Relaxed surfaces of Sb4Ge3O12 (I-43d)

Miller indices refer to the conventional cell with roughly a = 10.4 Å. A slab's termination, or an adsorbate's site, needn't be the most stable one. Unless it was free, the lattice is the bulk crystal's, which may come from another functional.

A (100) slab (12 Ge, 48 O and 16 Sb atoms), relaxed in r2SCAN with the first 40 atoms held:
76
Lattice="10.5515 0 0 0 10.5515 0 0 0 28.0421" pbc="T T F"
Ge 2.638 6.595 11.383
Ge 7.914 9.233 11.383
O 6.531 1.885 11.739
O 4.02 3.391 11.739
O 3.894 7.558 12.136
O 6.658 8.269 12.136
Sb 6.308 6.308 12.416
Sb 4.243 9.519 12.416
O 1.885 5.631 12.639
O 8.666 10.196 12.639
Ge 5.276 2.638 12.702
O 8.269 6.029 12.765
O 2.282 9.799 12.765
Sb 8.946 1.605 12.988
Sb 1.605 3.67 12.988
O 0.356 1.256 13.268
O 10.196 4.02 13.268
O 4.523 1.382 13.665
O 6.029 3.894 13.665
Ge 1.319 0 14.021
Ge 9.233 5.276 14.021
O 6.029 6.658 14.377
O 4.523 9.169 14.377
O 10.196 6.531 14.774
O 0.356 9.296 14.774
Sb 1.605 6.881 15.054
Sb 8.946 8.946 15.054
O 2.282 0.753 15.277
O 8.269 4.523 15.277
Ge 5.276 7.914 15.34
O 8.666 0.356 15.403
O 1.885 4.92 15.403
Sb 4.243 1.033 15.626
Sb 6.308 4.243 15.626
O 6.658 2.282 15.906
O 3.894 2.994 15.906
O 4.02 7.161 16.303
O 6.531 8.666 16.303
Ge 7.914 1.319 16.659
Ge 2.638 3.957 16.659
Sb 0.623 1.31 7.453
O 2.52 1.232 7.815
O 0.218 3.029 8.402
O 5.022 10.426 8.392
Ge 3.407 0.155 8.956
O 0.18 0.675 9.292
O 2.371 9.455 9.55
Sb 6.095 1.182 9.655
Sb 3.329 3.557 9.914
Ge 0.064 2.327 10.031
O 3.272 5.519 10.169
O 6.997 10.13 10.21
O 4.025 1.264 10.257
O 9.262 8.489 10.551
O 1.228 7.414 10.784
Sb 0.637 9.26 10.81
O 1.466 3.122 10.863
O 9.287 2.243 11.089
O 1.264 7.519 16.953
Sb 9.915 3.984 17.232
O 9.085 8.398 17.179
O 9.324 2.138 17.258
O 1.29 3.214 17.491
O 3.554 4.854 17.832
O 6.527 6.54 17.785
O 7.28 0.244 17.873
Ge 10.487 7.603 18.011
Sb 7.222 8.833 18.129
Sb 4.456 6.458 18.387
O 8.181 4.18 18.493
O 10.371 5.951 18.75
Ge 7.144 5.431 19.086
O 10.333 8.305 19.64
O 5.53 5.15 19.65
O 8.032 6.508 20.227
Sb 9.929 6.586 20.589

A (321) slab (24 Ge, 96 O and 32 Sb atoms), relaxed in r2SCAN with the first 70 atoms held:
152
Lattice="9.1379 0 0 -3.046 22.7939 0 0 0 27.5389" pbc="T T F"
O 3.204 18.566 11.346
O 1.438 8.22 11.514
O 1.438 22.711 11.508
O 4.727 14.079 11.554
O 6.007 9.095 11.683
Sb 0.927 20.033 11.71
O 6.588 5.926 11.777
Ge 2.284 6.716 11.817
O 6.588 11.961 11.816
O -0.085 2.154 11.939
O 4 7.072 11.851
O 6.25 19.312 12.091
O 0.496 15.49 12.209
O 6.007 22.128 12.181
Sb -0.596 13.804 12.322
O -0.569 10.037 12.422
O 5.065 16.74 12.45
O 0.158 18.293 12.365
Ge 6.853 10.379 12.522
O -0.569 21.017 12.627
O 4.484 2.446 12.78
O 2.019 11.128 12.778
Sb 3.312 0.814 12.874
Sb 7.88 0.814 12.874
Ge 5.33 15.06 12.874
Ge -2.284 20.759 12.874
Sb -0.596 4.566 13.12
Sb 5.496 6.866 13.18
O 7.046 14.853 13.165
Ge 0.761 16.892 13.227
Sb 3.973 18.263 13.18
O 1.681 6.063 13.327
O 2.019 20.162 13.394
O 7.046 3.312 13.607
O 2.477 16.977 13.574
O 4.727 5.094 13.742
Sb 0.927 9.734 13.732
Ge 5.33 3.46 13.932
O 6.25 10.425 14.166
O 4.484 0.08 14.334
O 4.484 14.57 14.328
O 7.773 5.938 14.374
O -0.085 0.954 14.503
Sb 3.973 11.892 14.53
O 0.496 3.821 14.636
O -2.55 20.579 14.597
Ge 2.284 21.369 14.637
O 4 21.725 14.671
O -0.085 16.808 14.759
O 0.158 11.171 14.911
O 3.542 7.349 15.029
O -0.085 13.987 15.001
Sb 2.45 5.664 15.142
O 2.477 1.896 15.242
O 3.204 10.153 15.185
Ge 0.761 2.239 15.342
O -1.027 8.599 15.27
O 2.477 12.876 15.447
O 5.065 2.988 15.598
O 4.484 17.099 15.6
Ge -0.761 6.92 15.694
Ge 0.761 12.618 15.694
Sb -1.257 15.467 15.694
Sb 3.312 15.467 15.694
Sb -0.596 19.219 15.94
O 0.954 6.712 15.985
Ge 3.807 8.751 16.047
Sb 7.019 10.122 16
Sb 5.496 21.519 16
O 1.681 20.717 16.147
O -1.962 18.452 7.22
O -1.864 14.757 7.643
Sb 2.109 20.649 7.561
O 0.451 19.687 7.731
Sb 6.271 16.824 7.789
O -2.111 21.175 8.134
Ge -1.225 19.685 8.258
O 3.305 19.601 8.741
O 1.579 22.05 8.808
Sb 0.73 5.239 8.941
Ge -0.89 14.991 9.039
O 0.848 15.059 9.061
O 2.977 16.734 9.121
O -1.439 16.68 9.203
O 5.835 4.573 9.356
O 0.627 0.682 9.536
O 5.841 7.451 9.468
O 0.099 3.552 9.579
O -0.797 6.279 9.619
O 5.482 17.915 9.592
O 5.111 1.982 9.694
Ge 3.719 18.205 9.709
Sb 5.817 21.758 9.753
O 7.087 0.044 10.042
Ge 5.364 0.271 10.022
Ge 6.638 5.914 10.011
O -1.16 19.291 9.996
O 1.338 10.587 10.084
Ge 0.801 2.163 10.43
O 2.043 5.789 10.352
Sb 4.618 8.591 10.369
Sb 5.505 12.766 10.355
Sb 2.187 15.362 10.438
Sb 0.107 9.184 10.475
O -1.457 14.075 10.475
O 2.506 2.506 10.596
Sb 4.321 3.456 10.618
O 4.033 11.379 10.746
O 1.818 13.262 10.799
Ge 2.335 11.669 11.129
Sb -2.023 17.839 11.058
O 5.097 12.11 16.235
O -2.086 17.886 16.21
O 5.521 8.923 16.299
O 4.773 19.708 16.606
Sb 3.819 1.5 16.743
Ge 5.387 18.09 16.762
Sb 6.726 4.025 16.95
O 0.152 2.18 16.996
O 7.549 6.29 17.048
O 4.611 14.87 17.083
O 2.871 5.743 17.21
O 0.048 15.357 17.189
O -1.564 20.38 17.193
O 3.744 22.419 17.221
O 0.579 12.608 17.431
O 7.164 13.668 17.36
O 2.234 0.398 17.483
Ge 5.441 13.31 17.517
O 0.43 18.19 17.45
O 3.029 8.51 17.599
O 3.183 3.04 17.919
O 2.611 16.374 17.89
O 6.119 2.472 18.046
O 5.411 5.009 17.981
Ge 0.871 16.691 18.163
Sb 2.43 20.974 18.206
Ge 3.765 4.624 18.33
O 5.275 17.284 18.331
Ge -0.925 21.589 18.307
Ge 6.668 0.869 18.505
Sb 2.047 7.008 18.483
Sb -0.372 13.892 18.676
O 0.537 20.885 18.84
Sb 0.809 1.437 18.895
Sb 4.213 15.757 19.006
O 4.914 13.497 19.134
O 2.301 22.767 19.221
O -2.183 22.215 19.322
O 8.074 1.211 19.436
O 3.119 5.658 19.62
O 0.408 15.771 19.564

A (332) slab (30 Ge, 120 O and 40 Sb atoms), relaxed in r2SCAN with the first 78 atoms held:
190
Lattice="14.9221 0 0 0 17.4977 0 0 0 27.3681" pbc="T T F"
O 9.607 1.584 11.446
O 5.315 10.333 11.446
Sb 0 1.107 11.639
Sb 0 9.856 11.639
O 6.825 2.015 11.712
Sb 1.46 4.633 11.687
O 8.097 10.764 11.712
Sb 13.462 13.382 11.687
Ge 8.394 2.784 11.846
Ge 6.528 11.533 11.846
Sb 11.192 0.761 12.372
O 12.701 5.056 12.378
Sb 3.731 9.51 12.372
O 2.221 13.805 12.378
O 14.477 2.859 12.52
O 0.445 11.608 12.52
O 8.971 7.822 12.698
O 5.951 16.57 12.698
Sb 12.652 7.019 12.812
Sb 2.27 15.768 12.812
O 1.584 0.916 12.864
O 13.338 9.665 12.864
O 13.783 0.157 12.998
O 4.367 1.396 13.026
O 2.649 3.642 12.971
O 4.87 5.977 13.024
O 1.139 8.906 12.998
O 10.555 10.144 13.026
O 12.273 12.39 12.971
O 10.052 14.726 13.024
O 11.637 2.556 13.163
O 3.285 11.305 13.163
Ge 13.057 3.579 13.252
Ge 1.865 12.328 13.252
Ge 2.798 1.988 13.534
O 8.543 3.402 13.479
Ge 12.124 10.737 13.534
O 6.38 12.151 13.479
O 2.146 6.357 13.695
O 12.776 15.105 13.695
Sb 6.001 0.657 13.937
Sb 7.461 5.879 13.889
Sb 8.921 9.406 13.937
Sb 7.461 14.628 13.889
O 14.286 6.787 13.962
O 0.636 15.536 13.962
Ge 0.933 7.556 14.096
Ge 13.989 16.305 14.096
O 9.682 1.079 14.628
Sb 3.731 5.533 14.621
O 5.24 9.828 14.628
Sb 11.192 14.282 14.621
O 7.016 7.632 14.77
O 7.906 16.38 14.77
O 13.412 3.845 14.948
O 1.51 12.594 14.948
Sb 9.731 3.043 15.062
O 9.046 5.688 15.113
Sb 5.191 11.792 15.062
O 5.877 14.437 15.113
O 6.322 4.929 15.247
O 10.11 8.414 15.221
O 8.6 13.678 15.247
O 4.812 17.163 15.221
O 2.591 2 15.274
O 11.828 6.168 15.275
O 12.331 10.749 15.274
O 3.094 14.917 15.275
O 4.176 7.328 15.413
O 10.746 16.077 15.413
Ge 5.596 8.351 15.502
Ge 9.326 17.1 15.502
O 1.081 8.174 15.729
O 13.841 16.923 15.729
Ge 10.259 6.76 15.783
Ge 4.663 15.509 15.783
O 5.315 2.38 15.945
O 9.607 11.129 15.945
Sb 0.135 0.631 7.267
Sb 14.787 9.38 7.267
O 1.063 2.227 7.823
O 13.859 10.976 7.823
O 2.595 4.545 8.028
O 12.327 13.294 8.028
O 13.323 0.712 8.207
O 1.599 9.46 8.207
O 13.876 8.188 8.513
O 1.046 16.937 8.513
O 10.476 0.797 8.627
O 4.446 9.546 8.627
O 11.909 3.256 8.683
O 3.013 12.005 8.683
Ge 2.34 2.954 8.784
Sb 2.592 6.305 8.79
Ge 12.582 11.703 8.784
Sb 12.33 15.054 8.79
O 3.841 2.137 8.938
O 11.081 10.886 8.938
Ge 12.035 1.582 9.036
Ge 2.887 10.331 9.036
O 12.987 5.557 9.339
O 1.936 14.306 9.339
Sb 7.519 5.161 9.432
O 0.772 6.185 9.439
Sb 7.403 13.91 9.432
O 14.15 14.934 9.439
Ge 14.072 6.873 9.633
Ge 0.85 15.622 9.633
Sb 8.978 0.371 9.76
Sb 5.944 9.12 9.76
O 5.201 0.295 10.237
O 9.721 9.044 10.237
Sb 11.601 4.6 10.319
O 7.906 6.88 10.267
Sb 3.321 13.349 10.319
O 7.016 15.629 10.267
O 1.639 3.156 10.395
O 5.848 4.949 10.436
O 13.283 11.905 10.395
O 9.075 13.698 10.436
O 8.602 3.931 10.495
O 6.321 12.68 10.495
O 10.687 6.439 10.634
O 4.947 7.65 10.557
O 4.235 15.188 10.634
O 9.975 16.398 10.557
O 12.301 1.238 10.744
O 3.161 5.624 10.673
O 2.622 9.987 10.744
O 11.761 14.373 10.673
Sb 4.874 2.108 10.834
Sb 10.048 10.857 10.834
Ge 9.387 7.526 11.034
Ge 5.535 16.275 11.034
Ge 4.803 6.055 11.323
O 13.941 7.434 11.272
Ge 10.119 14.804 11.323
O 0.981 16.183 11.272
O 7.964 2.533 15.692
O 6.958 11.281 15.692
O 2.179 5.68 16.224
O 12.743 14.429 16.224
Sb 14.739 1.901 16.313
Sb 13.481 5.445 16.284
Sb 0.183 10.65 16.313
Sb 1.441 14.194 16.284
Ge 6.667 3.494 16.351
Ge 8.255 12.243 16.351
Sb 3.715 1.683 16.93
Sb 11.208 10.432 16.93
O 10.276 2.518 17.02
O 4.646 11.267 17.02
O 8.968 0.097 17.15
O 0.342 3.635 17.162
O 5.954 8.846 17.15
O 14.58 12.384 17.162
O 1.27 1.125 17.523
O 13.121 1.825 17.472
Ge 1.856 4.459 17.494
O 10.135 6.873 17.532
O 13.652 9.874 17.523
O 1.801 10.574 17.472
Ge 13.067 13.208 17.494
O 4.787 15.622 17.532
O 3.262 3.444 17.65
O 12.888 7.023 17.626
Sb 2.03 7.405 17.593
O 11.661 12.193 17.65
O 2.034 15.772 17.626
Sb 12.893 16.154 17.593
O 12.233 4.527 17.655
O 2.689 13.276 17.655
Ge 11.786 2.824 18.01
O 7.256 3.43 17.983
Ge 3.137 11.573 18.01
O 7.666 12.179 17.983
Sb 8.893 1.795 18.322
Sb 6.029 10.543 18.322
Ge 13.703 8.411 18.478
Ge 1.219 17.16 18.478
O 1.622 5.704 18.678
O 0.443 8.054 18.661
O 13.3 14.453 18.678
O 14.479 16.803 18.661
Sb 11.457 6.558 18.968
Sb 3.465 15.307 18.968
O 10.859 2.399 19.396
O 4.063 11.148 19.396
O 12.387 8.301 19.643
O 2.535 17.05 19.643
